Relaxed structures from a DFT study of Y on Ge's site in GeSi3 (P-4m2)

They can include metastable forms and reference structures, such as a clean host or a free molecule. Learned potentials proposed many of the starting structures, and made any amorphous part.

A periodic cell (Ge11Si36Y, charge -1), relaxed in r2SCAN:
48
Lattice="-3.8855 -7.7711 -5.4926 3.8855 -7.7711 5.4926 -7.7711 3.8855 5.4926" pbc="T T T"
Y -3.624 -7.098 -4.931
Si -5.895 -5.916 -2.762
Si -1.971 -9.792 -2.737
Si -1.957 -11.73 -1.445
Si -5.842 -7.855 -1.428
Si -1.932 -7.821 -1.433
Si -5.826 -3.945 -1.44
Si -1.951 -3.869 -1.396
Ge -7.808 -3.92 -0.054
Ge -3.878 -7.787 -0.047
Ge -3.904 -3.918 0.01
Ge -0.008 -3.846 0.002
Si -3.86 -9.735 1.324
Si 0.001 -5.821 1.347
Si -7.783 -1.969 1.347
Si 0.023 -9.765 1.371
Si -7.821 -5.862 1.368
Si -3.894 -5.865 1.386
Si -3.887 -1.956 1.378
Si -0.025 -1.966 1.43
Si -0.018 -12.483 2.2
Si -5.792 -9.763 2.647
Si -1.937 -9.772 2.703
Si -5.858 -5.861 2.697
Si -1.937 -5.883 2.716
Si 1.921 -5.902 2.723
Si -5.841 -1.968 2.708
Si 1.95 -9.697 2.763
Si -1.953 -2.039 2.753
Si -9.646 -1.938 2.792
Si -5.856 -11.701 3.957
Si -5.811 -7.828 3.998
Si -1.942 -7.831 4.048
Si -5.846 -3.92 4.04
Si 2.091 -7.775 4.144
Si -1.981 -3.963 4.081
Si -5.86 -0.021 4.053
Ge -7.757 -7.815 5.391
Ge -3.899 -7.8 5.448
Ge 0.037 -7.826 5.397
Ge -7.764 -3.897 5.481
Ge -3.919 -3.939 5.478
Ge -0.007 -3.932 5.458
Ge -3.918 -0.037 5.46
Si -0.021 -5.902 6.815
Si -3.918 -5.878 6.871
Si -3.906 -1.979 6.86
Si -1.94 -5.877 8.17

A periodic cell (Ge11Si36Y, charge +1), relaxed in r2SCAN:
48
Lattice="-3.8855 -7.7711 -5.4926 3.8855 -7.7711 5.4926 -7.7711 3.8855 5.4926" pbc="T T T"
Y -3.793 -7.621 -4.575
Si -5.893 -5.788 -2.745
Si -1.977 -7.785 -1.465
Si -1.993 -11.691 -1.435
Si -5.796 -7.786 -1.447
Si -5.85 -3.851 -1.396
Si -1.937 -3.857 -1.408
Ge -7.832 -3.885 -0.052
Ge -3.879 -7.788 -0.025
Ge -3.881 -3.895 -0.029
Si -7.767 -5.84 1.334
Si -7.77 -1.936 1.335
Si -3.9 -1.944 1.335
Si -3.892 -9.725 1.374
Si 0.011 -9.723 1.403
Si 0.016 -5.915 1.396
Si -3.878 -5.833 1.352
Si -0.021 -2.464 1.538
Si -0.007 -12.806 1.784
Si -5.829 -9.748 2.712
Si -1.957 -9.712 2.715
Si -9.698 -5.88 2.708
Si -5.823 -5.83 2.681
Si -1.947 -5.832 2.709
Si -5.83 -1.958 2.682
Si -1.985 -1.989 2.722
Si -9.658 -1.891 2.745
Si -5.779 -7.777 3.995
Si -5.819 -3.896 4.031
Si -5.79 -0.016 3.997
Si -5.965 -11.642 4.11
Si -1.948 -7.77 4.055
Si -1.966 -3.919 4.093
Si 2.094 -7.767 4.198
Ge -7.754 -7.71 5.304
Ge 0.013 -7.769 5.421
Ge -7.758 -3.92 5.431
Ge -7.729 -0.166 5.361
Ge -3.888 -0.022 5.44
Ge -3.891 -7.761 5.454
Ge -3.909 -3.904 5.479
Ge -0.019 -3.89 5.479
Si -3.892 -5.845 6.874
Si -0.042 -5.842 6.853
Si -3.883 -1.954 6.859
Si -1.961 -5.797 8.233
Si -5.806 -1.996 8.237
Si -5.798 -5.787 8.257

A periodic cell (Ge11Si36Y, atomic moments summing to 0.5 μB), relaxed in r2SCAN:
48
Lattice="-3.8855 -7.7711 -5.4926 3.8855 -7.7711 5.4926 -7.7711 3.8855 5.4926" pbc="T T T"
Y -3.684 -7.298 -4.787
Si -1.96 -9.774 -2.764
Si -5.905 -5.856 -2.748
Si -1.985 -11.708 -1.449
Si -5.82 -7.825 -1.436
Si -1.942 -7.805 -1.445
Si -5.843 -3.898 -1.417
Si -1.932 -3.855 -1.393
Ge -3.871 -7.786 -0.043
Ge -7.819 -3.906 -0.044
Ge -3.893 -3.909 -0.01
Si -3.868 -9.728 1.336
Si -7.773 -1.951 1.343
Si 0.021 -9.79 1.383
Si -7.801 -5.858 1.355
Si -3.887 -5.856 1.37
Si 0.01 -5.885 1.364
Si -0.028 -2.165 1.433
Si -3.892 -1.954 1.363
Si -0.008 -12.572 2.06
Si -5.801 -9.744 2.659
Si -1.947 -9.744 2.706
Si -1.939 -5.861 2.711
Si -5.844 -5.848 2.69
Si -5.836 -1.964 2.704
Si -1.963 -2.018 2.739
Si 1.959 -9.679 2.775
Si -9.638 -1.912 2.785
Si -5.88 -11.65 4.009
Si -5.799 -7.806 3.996
Si -5.834 -3.914 4.04
Si -5.83 -0.017 4.029
Si -1.949 -7.802 4.052
Si -1.98 -3.94 4.084
Si 2.082 -7.76 4.175
Ge -7.765 -7.834 5.34
Ge 0.019 -7.805 5.414
Ge -7.752 -0.078 5.448
Ge -3.903 -0.035 5.449
Ge -3.899 -7.782 5.451
Ge -7.758 -3.932 5.463
Ge -3.915 -3.927 5.482
Ge -0.019 -3.915 5.464
Si -0.038 -5.874 6.83
Si -3.912 -5.864 6.877
Si -3.899 -1.969 6.86
Si -1.955 -5.834 8.202
Si -5.838 -2.008 8.223

A periodic cell (Ge11Si36Y, charge -2, atomic moments summing to 0.4 μB), relaxed in r2SCAN:
48
Lattice="-3.8855 -7.7711 -5.4926 3.8855 -7.7711 5.4926 -7.7711 3.8855 5.4926" pbc="T T T"
Y -3.716 -7.006 -4.84
Si -1.986 -9.783 -2.757
Si -5.869 -5.953 -2.779
Si -1.958 -11.722 -1.457
Si -1.949 -7.813 -1.46
Si -5.81 -3.96 -1.454
Si -5.855 -7.856 -1.435
Si -1.944 -3.862 -1.414
Ge -3.887 -7.795 -0.055
Ge -7.798 -3.937 -0.068
Ge -3.888 -3.914 0.003
Ge -0.01 -3.851 0.003
Si -3.865 -9.737 1.33
Si -0.006 -5.833 1.339
Si -7.768 -1.99 1.343
Si 0.029 -9.783 1.369
Si -7.819 -5.872 1.367
Si -3.893 -5.866 1.377
Si -3.872 -1.968 1.387
Si -0.015 -1.919 1.367
Si 0.019 -12.426 2.193
Si -5.791 -9.795 2.672
Si -1.935 -9.774 2.701
Si -5.85 -5.862 2.688
Si -1.941 -5.886 2.714
Si 1.905 -5.914 2.732
Si -5.827 -1.964 2.709
Si -1.921 -2.035 2.737
Si 1.948 -9.684 2.761
Si -9.621 -1.931 2.78
Si -5.916 -11.701 4.042
Si -5.799 -7.829 3.976
Si -1.944 -7.834 4.047
Si -5.848 -3.92 4.038
Si -1.977 -3.96 4.071
Si -5.854 -0.019 4.059
Si 2.091 -7.773 4.157
Ge -7.741 -7.802 5.358
Ge -3.899 -7.812 5.447
Ge 0.031 -7.829 5.41
Ge -7.782 -3.909 5.472
Ge -3.917 -3.945 5.478
Ge -0.004 -3.939 5.463
Ge -3.913 -0.062 5.48
Si -0.025 -5.905 6.84
Si -3.919 -5.884 6.873
Si -3.912 -1.998 6.883
Si -1.952 -5.852 8.197

A periodic cell (Ge11Si36Y, atomic moments summing to 0.5 μB), relaxed in r2SCAN:
48
Lattice="-3.8855 -7.7711 -5.4926 3.8855 -7.7711 5.4926 -7.7711 3.8855 5.4926" pbc="T T T"
Si -1.939 -9.777 -2.715
Si -5.904 -5.983 -2.743
Si -5.744 -3.974 -1.479
Si -1.933 -11.723 -1.41
Si -5.824 -7.888 -1.386
Si -1.907 -7.826 -1.393
Si -1.899 -3.862 -1.352
Ge -3.861 -7.807 -0.009
Ge -7.761 -3.954 -0.034
Ge -3.86 -3.941 0.036
Si -3.85 -9.761 1.362
Si 0.049 -9.687 1.393
Si -7.788 -5.89 1.394
Si -3.875 -5.889 1.415
Si 0.025 -5.786 1.384
Si -7.755 -1.989 1.36
Si -3.864 -1.978 1.396
Si 0.015 -1.873 1.438
Si -0.035 -12.623 2.201
Si -5.802 -9.788 2.687
Si -1.913 -9.77 2.712
Si -5.838 -5.895 2.732
Si -1.916 -5.893 2.738
Si -5.816 -2.008 2.733
Si 1.939 -5.898 2.752
Si -1.923 -2.041 2.761
Si -9.615 -1.946 2.837
Si -5.7 -11.796 3.9
Si -5.798 -7.856 4.058
Si -1.906 -7.845 4.065
Si 2.118 -7.786 4.144
Si -1.953 -3.97 4.093
Si -5.817 -3.948 4.07
Si -5.83 -0.066 4.077
Ge 0.079 -7.861 5.409
Ge -7.749 -7.76 5.469
Ge -3.86 -7.822 5.461
Ge -3.888 -3.957 5.498
Ge 0.007 -3.945 5.479
Ge -7.734 -3.85 5.5
Ge -3.895 -0.064 5.491
Ge -7.731 0.082 5.531
Y -7.375 -10.912 5.906
Si 0.003 -5.931 6.801
Si -3.9 -5.903 6.878
Si -3.9 -2.004 6.885
Si -1.912 -5.965 8.148
Si -5.798 -5.821 8.27

A periodic cell (Ge11Si36Y, charge -1), relaxed in r2SCAN:
48
Lattice="-3.8855 -7.7711 -5.4926 3.8855 -7.7711 5.4926 -7.7711 3.8855 5.4926" pbc="T T T"
Si -1.992 -9.764 -2.732
Si -5.922 -5.818 -2.699
Si -2.009 -11.718 -1.448
Si -5.864 -7.799 -1.415
Si -1.966 -7.802 -1.428
Si -5.878 -3.87 -1.379
Si -2.013 -3.87 -1.437
Ge -3.904 -7.742 -0.023
Ge -0.031 -7.737 -0.019
Ge -7.843 -3.861 -0.014
Ge -3.924 -3.867 0.02
Ge -0.07 -3.793 -0.021
Y -0.294 -14.807 0.52
Si -0.051 -9.744 1.323
Si -0.058 -5.764 1.323
Si -3.909 -9.688 1.362
Si -7.833 -5.812 1.389
Si -3.921 -5.811 1.402
Si -7.792 -1.924 1.368
Si -3.898 -1.909 1.395
Si -0.017 -1.903 1.408
Si -0.007 -12.445 2.195
Si -5.838 -9.731 2.705
Si -1.969 -9.728 2.719
Si 1.865 -9.745 2.668
Si 1.859 -5.859 2.673
Si -5.877 -5.804 2.718
Si -1.965 -5.825 2.728
Si -1.951 -1.98 2.75
Si -5.854 -1.897 2.724
Si -9.681 -1.962 2.757
Si -5.842 -7.772 4.008
Si 1.929 -7.816 3.953
Si -5.87 -3.855 4.049
Si -1.978 -7.776 4.059
Si -2.005 -3.902 4.09
Si -5.892 0.046 4.073
Si -5.976 -11.587 4.152
Ge -7.801 -7.79 5.373
Ge -0.006 -7.765 5.431
Ge -3.927 -7.755 5.46
Ge -3.946 -3.884 5.487
Ge -0.042 -3.875 5.481
Ge -3.946 0.017 5.477
Si -3.931 -5.824 6.88
Si -0.066 -5.82 6.874
Si -3.926 -1.93 6.872
Si -2.005 -5.756 8.27

A periodic cell (Ge11Si36Y, charge -1), relaxed in r2SCAN:
48
Lattice="-3.8855 -7.7711 -5.4926 3.8855 -7.7711 5.4926 -7.7711 3.8855 5.4926" pbc="T T T"
Si -5.808 -5.716 -2.743
Si -1.951 -11.618 -1.425
Si -5.804 -7.673 -1.421
Si -1.917 -7.663 -1.429
Si -5.822 -3.791 -1.408
Si -1.935 -3.782 -1.418
Ge -7.795 -3.805 -0.052
Ge -3.881 -11.612 0.005
Ge -0.011 -11.629 -0.013
Ge -7.762 -7.726 -0.026
Ge -3.856 -7.724 -0.02
Ge -3.867 -3.83 -0.006
Y 0.158 -0.633 0.622
Si -7.748 -5.758 1.344
Si 0.019 -13.501 1.427
Si -3.873 -9.662 1.384
Si 0.008 -9.675 1.351
Si -3.869 -5.782 1.381
Si 0.033 -5.743 1.382
Si -7.782 -1.878 1.378
Si -3.888 -1.874 1.355
Si 0.032 -3.062 2.227
Si -5.816 -9.649 2.715
Si -1.923 -9.644 2.718
Si -5.819 -5.766 2.727
Si -1.923 -5.765 2.722
Si -5.822 -1.883 2.713
Si -9.624 -5.75 2.781
Si -1.986 -1.874 2.764
Si -9.702 -1.82 2.753
Si -5.872 -11.597 4.019
Si -5.779 0.086 4.007
Si 2.07 -7.756 4.116
Si -5.847 -7.717 4.064
Si -1.937 -7.707 4.056
Si -5.809 -3.823 4.066
Si -1.947 -3.836 4.094
Ge 0.04 -7.72 5.414
Ge -7.729 0.103 5.399
Ge -3.892 -7.714 5.456
Ge -3.891 -3.852 5.509
Ge -7.743 -3.828 5.478
Si -3.89 -5.802 6.885
Si 0.04 -5.802 6.855
Si -3.885 -1.89 6.88
Si -5.844 -5.757 8.213
Si -1.895 -5.751 8.168
Si -5.803 -1.921 8.256

A periodic cell (Ge23Si72Y, atomic moments summing to 0.5 μB), relaxed in r2SCAN:
96
Lattice="7.7711 0 -10.9852 3.8855 11.6566 -5.4926 7.7711 3.8855 10.9852" pbc="T T T"
Si 9.707 9.668 -13.713
Si 9.729 11.628 -12.377
Si 13.597 11.637 -12.376
Si 9.698 7.759 -12.35
Ge 7.764 7.786 -10.968
Ge 11.659 7.774 -10.977
Ge 7.774 11.654 -10.981
Ge 11.662 11.662 -10.97
Y 7.933 0.479 -10.312
Si 7.78 5.817 -9.586
Si 11.663 5.839 -9.57
Si 7.77 9.726 -9.571
Si 11.66 9.719 -9.57
Si 15.575 13.617 -9.543
Si 7.766 2.949 -8.93
Si 9.79 1.967 -8.174
Si 9.722 5.834 -8.233
Si 5.837 9.723 -8.243
Si 9.712 9.724 -8.237
Si 13.602 9.721 -8.229
Si 5.812 3.905 -6.861
Si 5.847 7.771 -6.913
Si 9.714 7.786 -6.89
Si 13.599 7.78 -6.886
Si 5.787 11.665 -6.925
Si 9.726 11.664 -6.882
Si 13.613 11.667 -6.883
Si 9.745 3.922 -6.843
Ge 3.874 3.887 -5.462
Ge 7.774 3.889 -5.474
Ge 7.773 7.773 -5.49
Ge 11.655 7.782 -5.488
Ge 7.752 11.649 -5.528
Ge 11.667 11.667 -5.49
Ge 15.555 11.663 -5.483
Ge 11.687 3.904 -5.445
Si 3.907 1.948 -4.098
Si 7.783 1.95 -4.071
Si 3.892 5.825 -4.074
Si 7.774 5.841 -4.075
Si 11.666 5.858 -4.071
Si 7.76 9.724 -4.091
Si 11.651 9.73 -4.085
Si 15.544 9.721 -4.083
Si 11.658 13.611 -4.083
Si 15.544 13.616 -4.087
Si 3.869 9.531 -4.027
Si 1.973 1.919 -2.781
Si 5.836 1.941 -2.74
Si 9.729 1.949 -2.736
Si 1.95 5.843 -2.748
Si 5.832 5.832 -2.734
Si 9.718 5.831 -2.738
Si 13.597 5.803 -2.734
Si 5.824 9.671 -2.734
Si 9.704 9.716 -2.748
Si 13.597 9.727 -2.747
Si 13.603 13.603 -2.745
Si 1.992 3.873 -1.446
Si 5.834 3.889 -1.394
Si 9.712 3.892 -1.389
Si 5.849 7.761 -1.364
Si 9.709 7.778 -1.395
Si 13.561 7.771 -1.433
Si 9.713 11.659 -1.401
Si 13.598 11.67 -1.393
Si 13.707 3.926 -1.314
Ge 15.55 7.815 -0.123
Ge 3.892 3.897 0.006
Ge 7.773 3.893 0.008
Ge 11.679 3.883 -0.027
Ge 7.785 7.768 0.029
Ge 11.652 7.784 0.007
Ge 7.784 11.673 0.014
Ge 11.652 11.67 0.005
Si 3.904 1.941 1.384
Si 7.778 5.83 1.426
Si 11.638 5.827 1.385
Si 7.773 9.725 1.414
Si 11.654 9.73 1.409
Si 11.658 13.609 1.418
Si 13.602 9.704 2.74
Si 5.83 1.946 2.753
Si 5.832 5.829 2.761
Si 9.721 5.831 2.764
Si 13.532 5.828 2.792
Si 9.714 9.723 2.755
Si 9.742 13.646 2.799
Si 5.833 3.891 4.105
Si 9.72 3.887 4.099
Si 9.715 7.782 4.103
Si 9.719 11.671 4.091
Ge 7.779 3.89 5.502
Ge 7.77 7.774 5.497
Ge 11.67 11.588 5.458
Si 7.771 5.84 6.904

A periodic cell (Ge23Si72Y, charge -1), relaxed in r2SCAN:
96
Lattice="7.7711 0 -10.9852 3.8855 11.6566 -5.4926 7.7711 3.8855 10.9852" pbc="T T T"
Si 9.739 9.665 -13.721
Si 9.697 7.751 -12.369
Si 9.726 11.611 -12.384
Si 13.615 11.622 -12.373
Ge 7.771 7.771 -10.976
Ge 11.659 7.769 -10.986
Ge 11.666 11.659 -10.975
Y 7.971 0.728 -10.471
Si 7.775 5.816 -9.586
Si 11.662 5.837 -9.572
Si 7.783 9.713 -9.602
Si 11.664 9.709 -9.578
Si 15.58 13.618 -9.55
Si 7.763 3.071 -8.779
Si 5.854 9.689 -8.269
Si 9.789 1.935 -8.185
Si 5.833 5.817 -8.239
Si 9.719 5.822 -8.237
Si 9.714 9.723 -8.245
Si 13.607 9.719 -8.233
Si 5.813 11.616 -6.968
Si 5.833 3.874 -6.895
Si 9.732 3.89 -6.868
Si 5.828 7.764 -6.9
Si 9.713 7.777 -6.908
Si 13.596 7.774 -6.893
Si 9.731 11.658 -6.889
Si 13.62 11.663 -6.889
Ge 3.903 0.012 -5.487
Ge 3.897 3.929 -5.484
Ge 7.775 3.881 -5.474
Ge 11.673 3.909 -5.453
Ge 3.903 7.8 -5.471
Ge 7.773 7.769 -5.495
Ge 11.647 7.781 -5.499
Ge 7.756 11.637 -5.535
Ge 11.674 11.659 -5.49
Ge 15.562 11.662 -5.483
Si 7.781 1.942 -4.071
Si 3.906 1.978 -4.12
Si 7.772 5.83 -4.078
Si 3.888 5.853 -4.077
Si 11.67 5.858 -4.08
Si 3.885 9.743 -4.08
Si 7.754 9.713 -4.088
Si 11.657 9.718 -4.086
Si 15.549 9.712 -4.088
Si 11.664 13.604 -4.089
Si 15.562 13.611 -4.087
Si 1.986 1.906 -2.783
Si 9.704 9.712 -2.752
Si 13.612 13.61 -2.75
Si 5.828 1.94 -2.744
Si 9.73 1.948 -2.741
Si 1.948 5.825 -2.739
Si 5.83 5.834 -2.73
Si 9.721 5.83 -2.743
Si 13.592 5.811 -2.743
Si 5.812 9.673 -2.731
Si 13.604 9.728 -2.745
Si 1.98 3.852 -1.438
Si 5.829 3.883 -1.4
Si 9.712 3.886 -1.394
Si 5.857 7.762 -1.369
Si 9.718 7.772 -1.398
Si 13.578 7.767 -1.433
Si 9.713 11.652 -1.406
Si 13.605 11.673 -1.402
Si 13.696 3.925 -1.335
Ge 15.547 7.799 -0.082
Ge 3.89 3.89 0.009
Ge 7.769 3.893 0.005
Ge 11.677 3.883 -0.033
Ge 7.792 7.768 0.031
Ge 11.662 7.779 0.008
Ge 7.788 11.673 0.023
Ge 11.655 11.662 -0.004
Si 3.905 1.923 1.379
Si 7.782 5.825 1.426
Si 11.637 5.813 1.384
Si 7.786 9.722 1.419
Si 11.662 9.725 1.41
Si 11.661 13.596 1.408
Si 5.835 1.944 2.751
Si 5.831 5.825 2.758
Si 9.723 5.835 2.765
Si 13.538 5.791 2.773
Si 9.727 9.732 2.764
Si 9.745 13.646 2.793
Si 5.831 3.886 4.105
Si 9.73 3.889 4.099
Si 9.721 7.785 4.103
Si 9.739 11.68 4.103
Ge 7.782 3.884 5.497
Ge 7.771 7.769 5.493
Si 7.776 5.83 6.901

A periodic cell (Ge23Si72Y, charge -1), relaxed in r2SCAN:
96
Lattice="7.7711 0 -10.9852 3.8855 11.6566 -5.4926 7.7711 3.8855 10.9852" pbc="T T T"
Si 9.707 5.837 -13.724
Si 9.752 9.66 -13.738
Si 9.683 7.766 -12.362
Si 9.709 11.612 -12.392
Si 13.594 11.591 -12.396
Ge 11.652 7.754 -10.995
Ge 11.654 11.648 -10.991
Y 7.534 0.725 -10.489
Si 7.759 5.819 -9.588
Si 11.653 5.825 -9.58
Si 7.733 9.747 -9.557
Si 11.651 9.703 -9.59
Si 15.531 13.568 -9.603
Si 7.8 3.062 -8.788
Si 9.7 9.698 -8.261
Si 9.785 1.876 -8.23
Si 9.709 5.801 -8.249
Si 13.594 9.7 -8.245
Si 5.803 9.751 -8.2
Si 13.599 13.576 -8.246
Si 9.714 3.848 -6.907
Si 5.806 3.898 -6.871
Si 5.817 7.776 -6.899
Si 9.7 7.761 -6.917
Si 13.599 7.762 -6.897
Si 9.714 11.632 -6.904
Si 13.605 11.642 -6.892
Si 5.716 11.681 -6.819
Ge 7.772 3.865 -5.485
Ge 11.651 3.879 -5.478
Ge 3.886 7.783 -5.483
Ge 7.766 7.761 -5.502
Ge 11.639 7.77 -5.522
Ge 7.751 11.625 -5.539
Ge 15.549 11.645 -5.494
Ge 11.654 11.651 -5.507
Ge 3.872 3.908 -5.447
Si 3.884 1.944 -4.096
Si 7.762 1.933 -4.076
Si 7.769 5.821 -4.087
Si 11.64 5.847 -4.114
Si 3.869 5.861 -4.065
Si 3.913 9.737 -4.093
Si 7.752 9.708 -4.091
Si 11.648 9.71 -4.102
Si 15.546 9.701 -4.093
Si 11.663 13.592 -4.091
Si 15.57 13.597 -4.092
Si 1.959 1.889 -2.76
Si 9.714 5.815 -2.751
Si 13.564 5.794 -2.793
Si 9.704 9.694 -2.762
Si 13.596 9.695 -2.765
Si 9.716 13.584 -2.756
Si 13.616 13.58 -2.762
Si 5.817 1.918 -2.745
Si 5.824 5.805 -2.746
Si 5.813 9.643 -2.739
Si 13.595 3.825 -1.518
Si 1.962 3.86 -1.453
Si 5.814 3.866 -1.403
Si 9.702 3.87 -1.409
Si 5.844 7.734 -1.383
Si 13.567 7.737 -1.441
Si 9.71 7.759 -1.403
Si 9.709 11.64 -1.415
Si 13.606 11.643 -1.411
Ge 11.676 3.855 -0.054
Ge 15.543 7.799 -0.091
Ge 3.871 3.873 -0.003
Ge 7.763 3.87 -0.01
Ge 7.778 7.745 0.015
Ge 11.654 7.766 -0.001
Ge 7.761 11.627 -0.02
Ge 11.657 11.648 -0.019
Ge 15.522 11.684 0.025
Si 3.912 1.907 1.37
Si 7.777 5.809 1.411
Si 11.654 5.802 1.373
Si 7.772 9.7 1.408
Si 11.652 9.719 1.4
Si 11.662 13.587 1.398
Si 5.829 5.809 2.747
Si 9.722 5.804 2.747
Si 9.713 9.694 2.748
Si 13.586 9.712 2.743
Si 9.694 13.539 2.692
Si 13.535 5.822 2.802
Si 5.819 3.871 4.093
Si 9.714 3.864 4.088
Si 9.725 7.758 4.094
Si 9.723 11.641 4.092
Ge 7.766 3.873 5.486
Ge 11.647 3.882 5.492
Ge 7.774 7.752 5.484
Si 7.773 5.82 6.895

A periodic cell (Ge23Si72Y, charge -1), relaxed in r2SCAN:
96
Lattice="7.7711 0 -10.9852 3.8855 11.6566 -5.4926 7.7711 3.8855 10.9852" pbc="T T T"
Si 9.707 7.772 -12.38
Si 9.716 11.704 -12.394
Si 13.593 11.694 -12.396
Ge 7.779 3.878 -10.967
Ge 7.771 7.739 -10.971
Ge 11.656 7.779 -10.969
Ge 7.782 11.646 -10.981
Ge 11.655 11.652 -10.985
Si 7.775 1.939 -9.576
Si 7.767 5.814 -9.567
Si 11.658 5.827 -9.576
Si 7.787 9.691 -9.605
Si 11.66 9.716 -9.565
Si 15.536 13.587 -9.599
Si 5.867 9.753 -8.265
Si 5.852 1.996 -8.236
Si 9.699 1.995 -8.231
Si 5.827 5.826 -8.231
Si 9.715 5.834 -8.231
Si 9.712 9.723 -8.235
Si 13.609 9.716 -8.233
Si 5.804 3.902 -6.872
Si 9.738 3.908 -6.871
Si 5.863 7.802 -6.937
Si 9.718 7.779 -6.893
Si 13.602 7.77 -6.893
Si 5.803 11.677 -6.921
Si 9.735 11.668 -6.894
Si 13.613 11.662 -6.893
Ge 3.879 3.877 -5.47
Ge 7.772 3.889 -5.498
Ge 11.67 3.898 -5.471
Ge 7.773 7.769 -5.489
Ge 11.66 7.767 -5.486
Ge 7.768 11.675 -5.535
Ge 11.672 11.658 -5.488
Ge 15.554 11.654 -5.487
Y 3.953 10.944 -4.974
Si 3.888 1.934 -4.093
Si 7.774 1.945 -4.093
Si 3.879 5.846 -4.098
Si 7.778 5.822 -4.086
Si 11.68 5.834 -4.066
Si 7.794 9.734 -4.117
Si 11.665 9.711 -4.086
Si 15.542 9.703 -4.089
Si 11.653 13.599 -4.084
Si 15.522 13.617 -4.11
Si 3.885 8.578 -3.292
Si 1.955 1.945 -2.755
Si 5.831 1.949 -2.75
Si 5.831 5.841 -2.756
Si 9.716 1.949 -2.747
Si 9.719 5.834 -2.743
Si 13.614 5.812 -2.719
Si 5.895 9.731 -2.715
Si 9.719 9.712 -2.743
Si 13.605 9.706 -2.738
Si 17.481 9.722 -2.749
Si 13.597 13.594 -2.738
Si 17.423 13.624 -2.714
Si 1.933 3.888 -1.411
Si 5.822 3.896 -1.41
Si 9.698 3.893 -1.398
Si 13.648 3.874 -1.382
Si 5.833 7.773 -1.391
Si 9.716 7.77 -1.39
Si 13.617 7.764 -1.392
Si 13.603 11.648 -1.395
Si 9.711 11.657 -1.406
Ge 3.877 3.888 -0.006
Ge 7.757 3.884 0.001
Ge 11.66 3.896 -0.034
Ge 7.779 7.748 0.027
Ge 11.667 7.766 0.003
Ge 7.763 11.647 -0.011
Ge 11.654 11.661 -0.001
Si 3.871 1.942 1.401
Si 7.785 5.811 1.424
Si 11.67 5.82 1.408
Si 7.776 9.706 1.404
Si 11.66 9.714 1.401
Si 11.662 13.597 1.411
Si 5.817 1.945 2.743
Si 9.717 9.709 2.745
Si 9.69 13.629 2.728
Si 5.832 5.825 2.752
Si 9.729 5.819 2.755
Si 9.691 11.675 4.049
Si 5.833 3.884 4.096
Si 9.724 3.879 4.098
Si 9.723 7.765 4.093
Ge 11.661 11.636 5.403
Ge 7.778 3.883 5.499
Ge 7.775 7.763 5.49
Si 7.774 5.828 6.904

A periodic cell (Ge11Si36Y, charge -1), relaxed in r2SCAN:
48
Lattice="-3.8855 -7.7711 -5.4926 3.8855 -7.7711 5.4926 -7.7711 3.8855 5.4926" pbc="T T T"
Si -2.016 -9.772 -2.691
Si -5.939 -5.809 -2.67
Si -1.983 -5.715 -2.684
Si -1.938 -11.697 -1.379
Si -5.861 -7.786 -1.388
Si -1.961 -7.742 -1.438
Si -5.858 -3.879 -1.371
Si -1.936 -3.839 -1.33
Ge -0.026 -7.757 0.015
Ge -3.882 -7.744 -0.032
Ge -7.806 -3.851 -0.04
Ge -3.905 -3.886 0.032
Ge 0.004 -3.931 0.044
Y -10.851 -3.844 0.584
Si -3.844 -9.682 1.341
Si 0.045 -9.674 1.422
Si 0.03 -5.858 1.433
Si -7.863 -5.821 1.381
Si -3.907 -5.833 1.414
Si -7.862 -1.908 1.381
Si -3.933 -1.933 1.404
Si -0.117 -13.247 1.641
Si -0.173 -2.19 1.596
Si -5.788 -9.652 2.625
Si -1.927 -9.723 2.735
Si -5.884 -5.819 2.731
Si -5.894 -1.945 2.731
Si 1.971 -9.667 2.834
Si -1.943 -5.851 2.76
Si 1.971 -5.913 2.833
Si -2.079 -2.02 2.865
Si -5.684 -11.656 3.744
Si -5.84 -7.777 4.056
Si -1.882 -7.797 4.093
Si -5.866 -3.885 4.084
Si -5.865 0.007 4.071
Si -2.017 -3.949 4.165
Si 2.281 -7.799 4.277
Ge 0.143 -7.814 5.417
Ge -3.878 -7.764 5.45
Ge -7.764 -7.697 5.5
Ge -3.95 -3.929 5.545
Ge -0.015 -3.903 5.503
Ge -3.933 -0.008 5.49
Si 0.009 -5.898 6.828
Si -3.934 -5.878 6.906
Si -3.923 -1.943 6.892
Si -1.919 -5.893 8.125

A periodic cell (Ge11Si36Y, atomic moments summing to 0.5 μB), relaxed in r2SCAN:
48
Lattice="-3.8855 -7.7711 -5.4926 3.8855 -7.7711 5.4926 -7.7711 3.8855 5.4926" pbc="T T T"
Y -3.561 -7.263 -4.878
Si -5.889 -5.857 -2.767
Si -1.952 -11.697 -1.465
Si -5.801 -7.82 -1.454
Si -1.916 -7.792 -1.459
Si -5.822 -3.891 -1.441
Si -1.898 -3.84 -1.399
Ge -3.852 -7.774 -0.065
Ge -7.804 -3.899 -0.071
Ge -3.87 -3.901 -0.03
Si -3.84 -9.72 1.306
Si -7.786 -5.85 1.335
Si -7.757 -1.94 1.32
Si -3.87 -1.948 1.345
Si 0.051 -9.766 1.371
Si 0.036 -5.862 1.352
Si -3.865 -5.847 1.351
Si -0.013 -2.106 1.418
Si 0.003 -12.594 2.035
Si -5.776 -9.732 2.621
Si -1.922 -9.735 2.684
Si -9.712 -5.876 2.716
Si -1.916 -5.853 2.695
Si -5.826 -5.838 2.669
Si -5.818 -1.961 2.683
Si -1.943 -2.013 2.724
Si -9.616 -1.894 2.775
Si -5.827 -11.665 3.92
Si -5.775 -7.801 3.974
Si -1.91 -7.797 4.031
Si -5.814 -3.908 4.023
Si -5.814 -0.012 4.01
Si -1.96 -3.933 4.066
Si 2.141 -7.75 4.16
Ge -7.735 -7.807 5.334
Ge -3.868 -7.777 5.421
Ge 0.067 -7.806 5.387
Ge 0.008 -3.911 5.438
Ge -7.722 -0.042 5.45
Ge -3.883 -0.023 5.425
Ge -7.734 -3.909 5.452
Ge -3.892 -3.919 5.463
Si -3.892 -5.861 6.847
Si -0.003 -5.875 6.793
Si -3.88 -1.957 6.833
Si -1.922 -5.854 8.149
Si -5.808 -1.998 8.208
Si -5.777 -5.786 8.252
